Relaxed structures: P-3m1 CaMg2N2(10-11) on R-3m RbHoSe2(10-11)

3 cells of CaMg2N2(10-11) on 2 of RbHoSe2(10-11), with [01-1-1] along [01-1-1]; the film is strained by −2.6% and −4.2% in the plane and +3.0% along its normal. The learned potential PET-MAD placed the film on the substrate, for up to three pairs of terminations. DFT then relaxed up to 6 Å on each side of the interface, with the rest of the substrate held and the rest of the film rigid, and the same atoms of each slab alone.

The interface (21 Ca, 12 Ho, 42 Mg, 42 N, 12 Rb and 24 Se atoms), relaxed in r2SCAN+rVV10:
153
Lattice="-2.0881 7.9901 0 -8.3524 0 0 0 0 56" pbc="T T F"
Rb -6.292 4.958 6.998
Se -4.198 7.303 8.019
Se -8.326 7.368 7.981
Ho -8.366 0.72 9.165
Ho -4.161 0.765 9.204
Se -6.28 2.662 9.902
Se -2.074 2.602 9.959
Rb -8.403 5.183 10.655
Rb -4.124 5.164 10.678
Se -6.275 7.731 11.763
Se -2.077 7.738 11.755
Ho -2.086 1.547 12.625
Ho -6.265 1.567 12.617
Se -8.352 3.255 13.601
Se -4.176 3.255 13.601
Rb -6.264 5.807 14.431
Rb -2.088 5.807 14.431
Se -6.264 0.369 15.261
Se -2.088 0.369 15.261
Ho -8.352 2.085 16.218
Ho -4.176 2.085 16.218
Se -6.264 3.801 17.176
Se -2.088 3.801 17.176
Rb -8.352 6.353 18.006
Rb -4.176 6.353 18.006
Se -8.352 0.915 18.836
Se -4.176 0.915 18.836
Ho -6.264 2.631 19.794
Ho -2.088 2.631 19.794
Se -8.352 4.347 20.751
Se -4.176 4.347 20.751
Rb -6.264 6.899 21.581
Rb -2.088 6.899 21.581
Se -6.264 1.461 22.411
Se -2.088 1.461 22.411
Ho -8.353 3.157 23.353
Ho -4.183 3.154 23.351
Se -2.1 4.937 24.241
Se -6.266 4.942 24.256
Rb -8.415 7.499 25.279
Rb -4.134 7.483 25.36
Se -8.369 2.069 26.014
Se -4.186 2.054 26.004
Ho -6.319 3.881 26.786
Ho -2.08 3.898 26.769
Se -8.377 5.346 27.929
Se -4.197 5.243 27.995
Rb -6.377 7.937 28.696
Mg -7.404 1.222 30.633
Mg -5.217 3.939 30.586
Mg -3.198 6.487 30.561
Ca -7.671 5.629 31.131
N -0.855 0.469 31.238
Ca -1.4 3.021 31.229
N -7.068 3.159 31.194
N -5.034 5.85 31.32
N -5.857 0.051 31.54
Ca -3.343 0.286 31.599
N -3.755 2.723 31.628
N -1.692 5.358 31.659
Mg -5.556 1.973 32.279
Mg -9.738 7.265 32.307
Mg -3.487 4.652 32.373
Mg -1.159 0.773 33.349
Mg -7.479 3.435 33.29
Mg -5.431 6.037 33.362
N -2.999 0.002 34.045
N -0.901 2.669 34.071
N -7.194 5.313 34.104
Ca -3.401 2.443 34.236
Ca -9.652 5.086 34.212
Ca -7.601 7.752 34.227
N -5.898 2.2 34.352
N -3.826 4.859 34.417
N -10.075 7.547 34.37
Mg -7.696 1.486 35.079
Mg -5.637 4.109 35.091
Mg -3.531 6.788 35.071
Mg -3.322 0.227 36.16
Mg -1.234 2.891 36.16
Mg -7.498 5.554 36.16
N -3.031 2.141 36.882
N -9.296 4.804 36.882
N -7.208 7.468 36.882
Ca -5.528 1.916 37.021
Ca -3.439 4.579 37.021
Ca -9.704 7.242 37.021
N -8.023 1.692 37.166
N -5.935 4.355 37.166
N -3.847 7.018 37.166
Mg -1.469 0.943 37.887
Mg -7.733 3.606 37.887
Mg -5.645 6.27 37.887
Mg -3.339 2.371 38.965
Mg -9.603 5.034 38.965
Mg -7.515 7.697 38.965
N -5.136 1.621 39.688
N -3.048 4.285 39.688
N -9.312 6.948 39.688
Ca -7.633 1.396 39.827
Ca -5.544 4.059 39.827
Ca -3.456 6.723 39.827
N -1.776 1.172 39.972
N -8.04 3.835 39.972
N -5.952 6.498 39.972
Mg -3.574 0.423 40.693
Mg -1.486 3.086 40.693
Mg -7.75 5.75 40.693
Mg -5.444 1.851 41.77
Mg -3.356 4.514 41.77
Mg -9.62 7.178 41.77
N -7.241 1.102 42.493
N -5.153 3.765 42.493
N -3.065 6.428 42.493
Ca -1.385 0.876 42.632
Ca -7.649 3.54 42.632
Ca -5.561 6.203 42.632
N -3.881 0.652 42.777
N -1.793 3.315 42.777
N -8.057 5.979 42.777
Mg -3.591 2.567 43.498
Mg -1.503 5.23 43.498
Mg -7.767 7.893 43.498
Mg -7.556 1.327 44.569
Mg -5.468 3.99 44.569
Mg -3.38 6.654 44.569
N -1.012 0.588 45.252
N -7.277 3.252 45.252
N -5.188 5.915 45.252
Ca -3.521 0.372 45.428
Ca -1.433 3.035 45.428
Ca -7.697 5.699 45.428
N -6.01 0.141 45.577
N -3.922 2.804 45.577
N -1.834 5.468 45.577
Mg -5.701 2.041 46.332
Mg -3.613 4.705 46.332
Mg -9.878 7.368 46.332
Mg -1.362 0.835 47.286
Mg -7.626 3.499 47.286
Mg -5.538 6.162 47.286
N -3.148 0.08 48.006
N -1.06 2.744 48.006
N -7.324 5.407 48.006
N -6.08 2.302 48.403
Ca -3.47 2.462 48.383
N -3.992 4.965 48.403
Ca -1.382 5.125 48.383
N -10.256 7.629 48.403
Ca -7.646 7.788 48.383
Mg -7.911 1.582 48.995
Mg -5.823 4.246 48.995
Mg -3.735 6.909 48.995

The strained slab of P-3m1 CaMg2N2(10-11) alone (21 Ca, 42 Mg and 42 N atoms), relaxed in r2SCAN+rVV10:
105
Lattice="-2.0881 7.9901 0 -8.3524 0 0 0 0 32" pbc="T T F"
Mg -7.369 1.216 6.842
Mg -5.281 3.879 6.842
Mg -3.193 6.543 6.841
Ca -3.462 0.341 7.447
N -0.85 0.497 7.422
Ca -1.373 3.004 7.445
N -7.115 3.161 7.422
Ca -7.638 5.668 7.446
N -5.027 5.824 7.422
N -5.872 0.055 7.82
N -3.784 2.718 7.819
N -1.695 5.382 7.818
Mg -5.57 1.964 8.536
Mg -3.481 4.627 8.535
Mg -9.746 7.29 8.536
Mg -1.236 0.767 9.497
Mg -7.501 3.431 9.497
Mg -5.412 6.094 9.497
N -3.021 0.009 10.236
N -0.933 2.672 10.237
N -7.197 5.336 10.236
Ca -3.414 2.434 10.407
Ca -9.678 5.098 10.409
Ca -7.589 7.761 10.407
N -5.922 2.215 10.565
N -3.834 4.879 10.565
N -10.098 7.542 10.565
Mg -7.729 1.475 11.252
Mg -5.641 4.138 11.252
Mg -3.553 6.802 11.252
Mg -3.34 0.238 12.33
Mg -1.252 2.901 12.33
Mg -7.516 5.564 12.33
N -3.049 2.152 13.053
N -9.313 4.815 13.053
N -7.225 7.478 13.053
Ca -5.545 1.926 13.191
Ca -3.457 4.59 13.191
Ca -9.721 7.253 13.191
N -8.041 1.702 13.337
N -5.953 4.365 13.337
N -3.865 7.029 13.337
Mg -1.487 0.953 14.058
Mg -7.751 3.617 14.058
Mg -5.663 6.28 14.058
Mg -3.357 2.381 15.135
Mg -9.621 5.045 15.135
Mg -7.533 7.708 15.135
N -5.154 1.632 15.858
N -3.066 4.295 15.858
N -9.33 6.959 15.858
Ca -7.65 1.407 15.997
Ca -5.562 4.07 15.997
Ca -3.474 6.733 15.997
N -1.794 1.182 16.142
N -8.058 3.846 16.142
N -5.97 6.509 16.142
Mg -3.592 0.434 16.863
Mg -1.504 3.097 16.863
Mg -7.768 5.76 16.863
Mg -5.462 1.862 17.941
Mg -3.374 4.525 17.941
Mg -9.638 7.188 17.941
N -7.259 1.112 18.663
N -5.171 3.776 18.663
N -3.083 6.439 18.663
Ca -1.403 0.887 18.802
Ca -7.667 3.55 18.802
Ca -5.579 6.214 18.802
N -3.899 0.663 18.948
N -1.811 3.326 18.948
N -8.075 5.989 18.948
Mg -3.608 2.577 19.669
Mg -1.52 5.241 19.669
Mg -7.785 7.904 19.669
Mg -7.574 1.338 20.74
Mg -5.486 4.001 20.74
Mg -3.398 6.664 20.74
N -1.03 0.599 21.422
N -7.294 3.262 21.422
N -5.206 5.926 21.422
Ca -3.539 0.383 21.599
Ca -1.451 3.046 21.599
Ca -7.715 5.709 21.599
N -6.028 0.151 21.747
N -3.939 2.815 21.747
N -1.851 5.478 21.747
Mg -5.719 2.052 22.502
Mg -3.631 4.715 22.502
Mg -9.895 7.379 22.502
Mg -1.38 0.846 23.457
Mg -7.644 3.509 23.457
Mg -5.556 6.173 23.457
N -3.166 0.091 24.176
N -1.078 2.754 24.176
N -7.342 5.418 24.176
N -6.098 2.312 24.574
Ca -3.488 2.472 24.554
N -4.01 4.976 24.574
Ca -1.4 5.135 24.554
N -10.274 7.639 24.574
Ca -7.664 7.799 24.554
Mg -7.929 1.593 25.166
Mg -5.841 4.256 25.166
Mg -3.753 6.92 25.166
